Relaxed surfaces of KNaMo2O6 (P4/mmm)

Miller indices refer to the conventional cell with roughly a = 3.9 Å, c = 7.8 Å. A slab's termination, or an adsorbate's site, needn't be the most stable one. Unless it was free, the lattice is the bulk crystal's, which may come from another functional.

A (001) slab (2 K, 4 Mo, 2 Na and 12 O atoms), relaxed in r2SCAN with the first 10 atoms held:
20
Lattice="3.8909 0 0 0 3.8909 0 0 0 29.1592" pbc="T T F"
Na 0 0 11.671
O 1.945 1.945 11.671
O 1.945 0 13.577
O 0 1.945 13.577
Mo 1.945 1.945 13.596
K 0 0 15.563
O 1.945 1.945 15.563
O 1.945 0 17.549
O 0 1.945 17.549
Mo 1.945 1.945 17.53
K 0 0 7.698
O 1.945 1.945 7.875
Mo 1.945 1.945 9.692
O 1.945 0 9.775
O 0 1.945 9.775
Na 0 0 19.445
O 1.945 1.945 19.484
Mo 1.945 1.945 21.319
O 1.945 0 21.451
O 0 1.945 21.451

A (100) slab (3 K, 6 Mo, 3 Na and 18 O atoms), relaxed in r2SCAN with the first 10 atoms held:
30
Lattice="3.8909 0 0 0 7.7829 0 0 0 25.2873" pbc="T T F"
O 1.945 0 11.671
O 0 1.986 11.671
Mo 1.945 1.967 11.671
O 1.945 3.891 11.671
O 0 5.797 11.671
Mo 1.945 5.816 11.671
K 0 0 13.616
O 1.945 1.986 13.616
Na 0 3.891 13.616
O 1.945 5.797 13.616
O 1.945 0 7.697
O 0 1.963 7.696
O 1.945 3.891 7.689
O 0 5.82 7.696
Mo 1.945 1.96 7.854
Mo 1.945 5.823 7.854
K 0 0 9.71
O 1.945 1.991 9.691
O 1.945 5.792 9.691
Na 0 3.891 9.773
O 0 1.972 15.543
O 1.945 3.891 15.493
O 0 5.811 15.543
O 1.945 0 15.587
Mo 1.945 1.961 15.614
Mo 1.945 5.822 15.614
Na 0 3.891 17.189
O 1.945 2.041 17.415
O 1.945 5.742 17.415
K 0 0 17.643

A (113) slab (6 K, 12 Mo, 6 Na and 36 O atoms), relaxed in r2SCAN with the first 23 atoms held:
60
Lattice="5.5026 0 0 2.7513 11.3446 0 0 0 26.8851" pbc="T T F"
Mo 5.503 1.988 11.511
O 4.127 7.703 11.555
O 6.878 7.703 11.555
Na 2.751 10.011 11.998
O 5.503 10.011 11.998
O 1.376 0.974 12.44
O 4.127 0.974 12.44
Mo 2.751 6.689 12.485
K 2.751 3.338 12.941
O 5.503 3.338 12.941
O 4.127 5.701 13.443
O 6.878 5.701 13.443
Mo 5.503 11.331 13.398
O 2.751 8.009 13.885
Na 5.503 8.009 13.885
O 4.127 10.317 14.328
O 6.878 10.317 14.328
Mo 5.503 4.687 14.372
O 2.751 1.336 14.829
K 5.503 1.336 14.829
O 1.376 3.699 15.33
O 4.127 3.699 15.33
Mo 2.751 9.33 15.286
Na 4.825 1.978 7.172
O 2.683 11.05 7.225
O 0.908 3.346 7.825
O 2.942 1.495 8.327
O 3.387 4.361 8.402
Mo 2.296 3.071 8.832
K 2.829 6.877 8.807
Mo 2.783 10.577 8.888
O 5.609 7.36 9.243
O 4.123 9.494 9.34
O 6.85 9.733 9.545
O 0.222 0.568 10.047
Na 2.818 0.507 10.425
O 4.297 2.725 10.456
O 1.541 2.922 10.529
Mo 5.509 8.489 10.58
K 5.397 5.145 10.695
O 2.739 5.537 11.12
Na 2.738 6.111 15.482
O 5.547 5.974 15.887
Mo 2.75 2.679 16.182
O 4.075 8.24 16.234
O 6.792 8.366 16.197
K 5.484 10.668 16.724
O 2.74 10.635 16.892
Mo 5.513 7.494 17.197
O 1.396 1.694 17.304
O 4.11 1.738 17.332
Na 5.627 4.063 17.339
O 2.542 3.971 17.81
Mo 5.495 0.754 17.993
O 1.736 6.765 18.303
O 4.681 5.949 18.501
Mo 2.958 5.521 18.563
O 5.301 8.613 18.568
K 2.667 8.977 19.45
O 5.491 0.283 19.659

A (211) slab (6 K, 12 Mo, 6 Na and 36 O atoms), relaxed in r2SCAN with the first 25 atoms held:
60
Lattice="8.7014 0 0 3.4797 7.9742 0 0 0 26.1647" pbc="T T F"
O 1.776 2.073 11.176
Mo 6.072 2.097 11.163
O 7.795 6.091 11.159
O 7.831 1.329 11.592
Na 5.221 5.316 11.592
Mo 0.889 0.561 12.021
O 5.185 0.585 12.008
O 2.646 4.541 12.025
K 8.701 3.797 12.441
O 6.091 7.784 12.441
O 6.055 3.053 12.857
O 3.516 7.009 12.874
Mo 7.812 7.033 12.861
Na 3.481 2.278 13.29
O 9.571 6.265 13.29
O 0.906 1.503 13.724
Mo 2.629 5.498 13.719
O 6.925 5.521 13.706
K 6.961 0.759 14.139
O 4.351 4.746 14.139
O 4.315 0.015 14.555
O 1.776 3.971 14.573
Mo 6.072 3.995 14.559
O 7.831 3.227 14.988
Na 5.221 7.215 14.988
O 4.004 7.406 7.329
O 8.106 4.663 7.802
K 8.775 1.965 8.408
Na 4.985 3.047 8.439
O 2.736 2.617 8.747
O 6.286 6.185 8.833
Mo 4.529 6.586 8.752
O 3.624 5.12 9.29
O 5.96 1.281 9.521
Mo 7.878 5.01 9.485
O 9.579 4.349 9.963
Na 3.611 0.501 10.106
O 6.879 3.676 10.234
O 4.353 7.687 10.167
Mo 2.604 3.5 10.3
K 10.423 6.886 10.706
O 4.343 2.924 10.844
O 5.227 2.449 15.403
Mo 9.604 2.567 15.461
O 11.37 6.387 15.495
O 2.628 1.743 15.776
K 8.618 5.704 15.885
Mo 4.26 1.085 16.33
O 8.767 0.903 16.38
O 5.896 4.971 16.371
Na 3.337 3.958 16.705
O 9.616 3.438 17.025
Mo 11.326 7.455 16.971
O 6.123 0 17.054
O 6.668 7.471 17.18
O 4.404 1.954 17.844
K 7.007 2.807 17.924
Mo 5.761 6.055 17.85
O 3.896 6.4 17.994
O 6.469 5.207 19.164
